Relaxed crystal structures

Ba2SrB18 (P4/mmm), relaxed in r2SCAN:
{"group": "P4/mmm", "cell": {"a": 4.242, "c": 12.727}, "sites": [["Ba", "2g", 0, 0, 0.3321], ["Sr", "1a", 0, 0, 0], ["B", "2h", 0.5, 0.5, 0.0668], ["B", "2h", 0.5, 0.5, 0.2631], ["B", "2h", 0.5, 0.5, 0.4013], ["B", "4o", 0.2052, 0.5, 0.5], ["B", "8t", 0.2047, 0.5, 0.1642]]}

Ba4Sr2B36NH (Cm), no spin, relaxed in r2SCAN:
{"group": "Cm", "cell": {"a": 8.459, "b": 8.499, "c": 13.26, "beta": 89.89}, "sites": [["Sr", "4b", 0.2502, 0.2505, -0.0076], ["Ba", "4b", 0.2678, 0.2709, 0.3314], ["Ba", "4b", 0.2498, 0.2502, 0.6732], ["B", "2a", -0.0045, 0, 0.0512], ["B", "2a", 0.0119, 0, 0.2281], ["B", "2a", 0.0118, 0, 0.4336], ["B", "2a", -0.0036, 0, 0.6119], ["B", "2a", -0.0046, 0, 0.7408], ["B", "2a", -0.006, 0, 0.9261], ["B", "2a", 0.1511, 0, 0.1387], ["B", "2a", 0.8531, 0, 0.1508], ["B", "4b", 0.0039, 0.1497, 0.1426], ["B", "2a", 0.1506, 0, 0.5226], ["B", "2a", 0.8533, 0, 0.5115], ["B", "4b", 0.0035, 0.1493, 0.5191], ["B", "2a", 0.1448, 0, 0.8346], ["B", "2a", 0.8491, 0, 0.834], ["B", "4b", -0.0026, 0.1476, 0.8343], ["B", "2a", 0.5027, 0, 0.0621], ["B", "2a", 0.4973, 0, 0.2555], ["B", "2a", 0.4975, 0, 0.407], ["B", "2a", 0.5015, 0, 0.6012], ["B", "2a", 0.499, 0, 0.7389], ["B", "2a", 0.4996, 0, 0.9299], ["B", "2a", 0.6492, 0, 0.1573], ["B", "2a", 0.3531, 0, 0.1534], ["B", "4b", 0.5023, 0.148, 0.1546], ["B", "2a", 0.6489, 0, 0.505], ["B", "2a", 0.353, 0, 0.5086], ["B", "4b", 0.502, 0.1478, 0.5075], ["B", "2a", 0.6456, 0, 0.8345], ["B", "2a", 0.35, 0, 0.8352], ["B", "4b", 0.4979, 0.1476, 0.8349], ["N", "2a", 0.0632, 0, 0.3308], ["H", "2a", 0.1832, 0, 0.3306]]}

Ba4Sr2B36N (P4mm), no spin, relaxed in r2SCAN:
{"group": "P4mm", "cell": {"a": 5.975, "c": 13.285}, "sites": [["Sr", "2c", 0.5, 0, 0.993], ["Ba", "2c", 0.5, 0, 0.3315], ["Ba", "2c", 0.5, 0, 0.6727], ["B", "1a", 0, 0, 0.0502], ["B", "1a", 0, 0, 0.2298], ["B", "1a", 0, 0, 0.4322], ["B", "1a", 0, 0, 0.6132], ["B", "1a", 0, 0, 0.7408], ["B", "1a", 0, 0, 0.9261], ["B", "4d", 0.1501, 0.1501, 0.1424], ["B", "4d", 0.1497, 0.1497, 0.5196], ["B", "4d", 0.1481, 0.1481, 0.8344], ["B", "1b", 0.5, 0.5, 0.0614], ["B", "1b", 0.5, 0.5, 0.2543], ["B", "1b", 0.5, 0.5, 0.4082], ["B", "1b", 0.5, 0.5, 0.6019], ["B", "1b", 0.5, 0.5, 0.739], ["B", "1b", 0.5, 0.5, 0.9297], ["B", "4d", 0.3515, 0.3515, 0.1545], ["B", "4d", 0.3517, 0.3517, 0.5076], ["B", "4d", 0.352, 0.352, 0.8349], ["N", "1a", 0, 0, 0.3311]]}
